Relaxed surfaces of Zr2O (Pbcn)

Miller indices refer to the conventional cell with roughly a = 5.2 Å, b = 6.6 Å, c = 5.6 Å. A slab's termination, or an adsorbate's site, needn't be the most stable one. Unless it was free, the lattice is the bulk crystal's, which may come from another functional.

A (110) slab (8 O and 16 Zr atoms), relaxed in r2SCAN:
24
Lattice="5.6073 0 0 0 8.3543 0 0 0 22.1342" pbc="T T F"
O 4.415 1.133 7.568
Zr 4.991 3.387 7.609
O 3.996 5.31 7.568
Zr 3.42 7.564 7.609
Zr 0.482 0.463 8.661
Zr 2.321 4.64 8.661
Zr 3.268 1.804 9.46
Zr 5.143 5.981 9.46
Zr 0.43 3.086 10.528
Zr 2.373 7.263 10.528
O 1.442 1.013 10.615
O 1.362 5.19 10.615
O 4.166 2.226 11.519
O 4.245 6.403 11.519
Zr 5.177 0.153 11.606
Zr 3.234 4.33 11.606
Zr 2.339 1.435 12.674
Zr 0.465 5.612 12.674
Zr 5.125 2.776 13.473
Zr 3.286 6.953 13.473
Zr 2.187 4.029 14.525
Zr 0.617 8.206 14.525
O 1.192 2.106 14.566
O 1.611 6.283 14.566

A (110) slab with H added as an adsorbate (1 H, 8 O and 16 Zr atoms), relaxed in r2SCAN with the first 12 atoms held:
25
Lattice="5.6073 0 0 0 8.3543 0 0 0 22.1342" pbc="T T F"
O 4.415 1.133 6.318
O 3.996 5.31 6.318
Zr 4.991 3.387 6.359
Zr 3.42 7.564 6.359
Zr 0.482 0.463 7.411
Zr 2.321 4.64 7.411
Zr 3.268 1.804 8.21
Zr 5.143 5.981 8.21
Zr 0.43 3.086 9.278
Zr 2.373 7.263 9.278
O 1.442 1.013 9.365
O 1.362 5.19 9.365
O 4.147 2.227 10.272
Zr 3.242 4.34 10.319
O 4.251 6.406 10.265
Zr 5.189 0.15 10.359
Zr 0.476 5.609 11.417
Zr 2.369 1.429 11.464
Zr 5.122 2.782 12.235
Zr 3.299 6.922 12.216
H 3.445 2.324 13.165
O 1.131 2.046 13.333
Zr 2.198 4.016 13.252
O 1.626 6.249 13.306
Zr 0.619 8.193 13.261

A (110) slab with H added as an adsorbate (1 H, 8 O and 16 Zr atoms), relaxed in r2SCAN with the first 12 atoms held:
25
Lattice="5.6073 0 0 0 8.3543 0 0 0 22.1342" pbc="T T F"
O 4.415 1.133 6.318
O 3.996 5.31 6.318
Zr 4.991 3.387 6.359
Zr 3.42 7.564 6.359
Zr 0.482 0.463 7.411
Zr 2.321 4.64 7.411
Zr 3.268 1.804 8.21
Zr 5.143 5.981 8.21
Zr 0.43 3.086 9.278
Zr 2.373 7.263 9.278
O 1.442 1.013 9.365
O 1.362 5.19 9.365
O 4.166 2.231 10.263
O 4.252 6.405 10.269
Zr 5.192 0.147 10.364
Zr 3.235 4.327 10.358
Zr 2.339 1.432 11.417
Zr 0.475 5.609 11.42
Zr 5.129 2.791 12.224
Zr 3.286 6.947 12.224
H 4.311 0.6 12.329
O 1.189 2.095 13.317
Zr 2.178 4.032 13.282
O 1.61 6.273 13.313
Zr 0.614 8.198 13.265

A (110) slab with H added as an adsorbate (1 H, 8 O and 16 Zr atoms), relaxed in r2SCAN with the first 12 atoms held:
25
Lattice="5.6073 0 0 0 8.3543 0 0 0 22.1342" pbc="T T F"
O 4.415 1.133 6.318
O 3.996 5.31 6.318
Zr 4.991 3.387 6.359
Zr 3.42 7.564 6.359
Zr 0.482 0.463 7.411
Zr 2.321 4.64 7.411
Zr 3.268 1.804 8.21
Zr 5.143 5.981 8.21
Zr 0.43 3.086 9.278
Zr 2.373 7.263 9.278
O 1.442 1.013 9.365
O 1.362 5.19 9.365
O 4.163 2.222 10.266
O 4.232 6.402 10.272
Zr 5.172 0.155 10.355
Zr 3.231 4.322 10.366
Zr 2.334 1.428 11.423
Zr 0.458 5.617 11.422
Zr 5.117 2.77 12.214
Zr 3.307 6.963 12.278
O 1.181 2.094 13.305
Zr 2.165 4.042 13.264
O 1.587 6.22 13.299
Zr 0.551 8.221 13.282
H 4.61 7.04 13.848
